Relaxed structures from a DFT study of AlCl2 adsorbed on Al/Rh-terminated RhAl(110)

They can include metastable forms and reference structures, such as a clean host or a free molecule. Learned potentials proposed many of the starting structures, and made any amorphous part.

A slab (Al33Cl2Rh32), relaxed in rev-vdW-DF2 with the first 32 atoms held:
67
Lattice="10.3569 0 0 -3.4523 9.7646 0 0 0 22.5" pbc="T T F"
Rh 0.863 1.221 6
Al 3.452 1.221 6
Rh 6.042 1.221 6
Al 8.631 1.221 6
Al 0 3.662 6
Rh 2.589 3.662 6
Al 5.178 3.662 6
Rh 7.768 3.662 6
Rh -0.863 6.103 6
Al 1.726 6.103 6
Rh 4.315 6.103 6
Al 6.905 6.103 6
Al -1.726 8.544 6
Rh 0.863 8.544 6
Al 3.452 8.544 6
Rh 6.042 8.544 6
Al 0 0 8.114
Rh 2.589 0 8.114
Al 5.178 0 8.114
Rh 7.768 0 8.114
Rh -0.863 2.441 8.114
Al 1.726 2.441 8.114
Rh 4.315 2.441 8.114
Al 6.905 2.441 8.114
Al -1.726 4.882 8.114
Rh 0.863 4.882 8.114
Al 3.452 4.882 8.114
Rh 6.042 4.882 8.114
Rh -2.589 7.324 8.114
Al 0 7.324 8.114
Rh 2.589 7.324 8.114
Al 5.179 7.324 8.114
Rh 0.867 1.219 10.191
Rh 6.038 1.223 10.191
Al 8.631 1.221 10.238
Al -0.003 3.664 10.243
Rh 2.592 3.659 10.191
Al 5.181 3.666 10.247
Rh 7.76 3.666 10.186
Rh -0.869 6.109 10.186
Al 1.726 6.103 10.238
Rh 4.322 6.097 10.186
Al -1.729 8.54 10.246
Rh 0.86 8.547 10.191
Al 3.455 8.542 10.243
Rh 6.049 8.54 10.186
Al 3.452 1.221 10.255
Al 6.905 6.103 10.253
Rh 9.474 2.443 12.237
Rh 0.855 4.901 12.237
Rh 2.597 7.306 12.237
Rh 4.335 9.763 12.237
Rh 2.609 0.029 12.292
Rh 4.295 2.412 12.293
Rh 6.033 4.871 12.26
Rh -2.582 7.335 12.26
Al 8.628 4.884 12.422
Al 5.181 7.322 12.422
Al 0.028 0.015 12.467
Al 6.877 2.427 12.467
Al 1.68 2.474 12.463
Al 3.448 4.852 12.467
Al 0.005 7.355 12.468
Al 1.771 9.733 12.461
Al 3.444 1.215 14.372
Cl 1.972 2.267 15.546
Cl 4.921 0.181 15.556

A slab (Al33Cl2Rh32), relaxed in rev-vdW-DF2 with the first 32 atoms held:
67
Lattice="10.3569 0 0 -3.4523 9.7646 0 0 0 22.5" pbc="T T F"
Rh 0.863 1.221 6
Al 3.452 1.221 6
Rh 6.042 1.221 6
Al 8.631 1.221 6
Al 0 3.662 6
Rh 2.589 3.662 6
Al 5.178 3.662 6
Rh 7.768 3.662 6
Rh -0.863 6.103 6
Al 1.726 6.103 6
Rh 4.315 6.103 6
Al 6.905 6.103 6
Al -1.726 8.544 6
Rh 0.863 8.544 6
Al 3.452 8.544 6
Rh 6.042 8.544 6
Al 0 0 8.114
Rh 2.589 0 8.114
Al 5.178 0 8.114
Rh 7.768 0 8.114
Rh -0.863 2.441 8.114
Al 1.726 2.441 8.114
Rh 4.315 2.441 8.114
Al 6.905 2.441 8.114
Al -1.726 4.882 8.114
Rh 0.863 4.882 8.114
Al 3.452 4.882 8.114
Rh 6.042 4.882 8.114
Rh -2.589 7.324 8.114
Al 0 7.324 8.114
Rh 2.589 7.324 8.114
Al 5.179 7.324 8.114
Rh 0.873 1.215 10.181
Rh 6.041 1.22 10.187
Al 8.631 1.223 10.242
Al 5.167 3.646 10.242
Al 0.002 3.658 10.243
Rh 2.59 3.661 10.187
Rh 7.75 3.668 10.188
Rh -0.878 6.115 10.202
Al 1.729 6.104 10.242
Rh 4.327 6.089 10.188
Al 3.449 8.544 10.243
Rh 6.059 8.533 10.202
Rh 0.855 8.551 10.181
Al 3.456 1.225 10.252
Al 6.915 6.117 10.264
Al -1.725 8.546 10.269
Rh 7.77 0.007 12.245
Rh -0.854 2.43 12.241
Rh 0.87 4.887 12.245
Rh 2.576 7.327 12.241
Rh 2.599 0.013 12.26
Rh 4.324 2.453 12.261
Rh 6.054 4.9 12.314
Rh -2.59 7.322 12.348
Al -0.007 0.018 12.409
Al 5.192 0.007 12.438
Al 1.729 2.456 12.437
Al -1.702 4.831 12.389
Al 0.02 7.323 12.409
Al 5.123 7.328 12.39
Al 6.915 2.453 12.462
Al 3.461 4.896 12.462
Al 6.414 5.399 14.587
Cl 7.672 7.192 14.988
Cl 5.843 4.564 16.438

A slab (Al33Cl2Rh32), relaxed in rev-vdW-DF2 with the first 32 atoms held:
67
Lattice="10.3569 0 0 -3.4523 9.7646 0 0 0 22.5" pbc="T T F"
Rh 0.863 1.221 6
Al 3.452 1.221 6
Rh 6.042 1.221 6
Al 8.631 1.221 6
Al 0 3.662 6
Rh 2.589 3.662 6
Al 5.178 3.662 6
Rh 7.768 3.662 6
Rh -0.863 6.103 6
Al 1.726 6.103 6
Rh 4.315 6.103 6
Al 6.905 6.103 6
Al -1.726 8.544 6
Rh 0.863 8.544 6
Al 3.452 8.544 6
Rh 6.042 8.544 6
Al 0 0 8.114
Rh 2.589 0 8.114
Al 5.178 0 8.114
Rh 7.768 0 8.114
Rh -0.863 2.441 8.114
Al 1.726 2.441 8.114
Rh 4.315 2.441 8.114
Al 6.905 2.441 8.114
Al -1.726 4.882 8.114
Rh 0.863 4.882 8.114
Al 3.452 4.882 8.114
Rh 6.042 4.882 8.114
Rh -2.589 7.324 8.114
Al 0 7.324 8.114
Rh 2.589 7.324 8.114
Al 5.179 7.324 8.114
Rh 0.866 1.216 10.184
Rh 6.035 1.22 10.202
Al 8.631 1.224 10.235
Al -0.004 3.665 10.241
Rh 2.595 3.661 10.184
Al 5.182 3.665 10.247
Rh 7.76 3.667 10.187
Rh -0.87 6.108 10.187
Al 1.723 6.101 10.235
Rh 4.323 6.096 10.184
Al -1.728 8.539 10.247
Al 3.455 8.542 10.243
Rh 6.05 8.54 10.184
Rh 0.862 8.551 10.201
Al 3.454 1.219 10.258
Al 6.905 6.103 10.253
Rh 7.799 0.002 12.231
Rh 9.479 2.445 12.239
Rh 0.854 4.895 12.239
Rh 2.598 7.293 12.23
Rh 2.609 0.031 12.298
Rh 4.293 2.413 12.298
Rh 6.032 4.873 12.261
Rh -2.584 7.336 12.262
Al 1.686 2.47 12.407
Al -1.727 4.883 12.433
Al 5.182 7.321 12.409
Al 0.033 0.019 12.472
Al 6.882 2.434 12.456
Al 3.445 4.844 12.472
Al -0.001 7.347 12.456
Al 1.792 9.718 12.547
Al 3.486 1.197 14.364
Cl 1.753 9.744 15.135
Cl 2.371 1.992 15.985

A slab (Al33Cl2Rh32), relaxed in rev-vdW-DF2 with the first 32 atoms held:
67
Lattice="10.3569 0 0 -3.4523 9.7646 0 0 0 22.5" pbc="T T F"
Rh 0.863 1.221 6
Al 3.452 1.221 6
Rh 6.042 1.221 6
Al 8.631 1.221 6
Al 0 3.662 6
Rh 2.589 3.662 6
Al 5.178 3.662 6
Rh 7.768 3.662 6
Rh -0.863 6.103 6
Al 1.726 6.103 6
Rh 4.315 6.103 6
Al 6.905 6.103 6
Al -1.726 8.544 6
Rh 0.863 8.544 6
Al 3.452 8.544 6
Rh 6.042 8.544 6
Al 0 0 8.114
Rh 2.589 0 8.114
Al 5.178 0 8.114
Rh 7.768 0 8.114
Rh -0.863 2.441 8.114
Al 1.726 2.441 8.114
Rh 4.315 2.441 8.114
Al 6.905 2.441 8.114
Al -1.726 4.882 8.114
Rh 0.863 4.882 8.114
Al 3.452 4.882 8.114
Rh 6.042 4.882 8.114
Rh -2.589 7.324 8.114
Al 0 7.324 8.114
Rh 2.589 7.324 8.114
Al 5.179 7.324 8.114
Rh 0.854 1.225 10.184
Al 3.45 1.222 10.242
Rh 6.043 1.214 10.201
Al 8.633 1.225 10.246
Rh 2.582 3.668 10.184
Al 5.181 3.664 10.235
Rh 7.775 3.656 10.187
Rh -0.855 6.098 10.186
Al 1.723 6.1 10.246
Rh 4.31 6.104 10.184
Al 6.909 6.099 10.241
Al -1.727 8.541 10.235
Rh 0.87 8.545 10.201
Rh 6.039 8.549 10.184
Al -0.001 3.662 10.253
Al 3.451 8.545 10.257
Rh 4.306 2.471 12.23
Rh 6.051 4.869 12.239
Rh -2.574 7.319 12.239
Rh -0.895 9.763 12.23
Rh 9.488 2.429 12.261
Rh 0.873 4.892 12.261
Rh 2.611 7.352 12.299
Rh 4.296 9.734 12.299
Al 1.722 2.444 12.409
Al -1.725 4.881 12.433
Al 5.219 7.294 12.407
Al 5.113 0.046 12.541
Al 6.906 2.417 12.457
Al 3.46 4.92 12.472
Al 0.023 7.33 12.457
Al 6.871 9.745 12.472
Al 3.42 8.569 14.364
Cl 5.155 0.015 15.144
Cl 4.541 7.775 15.982
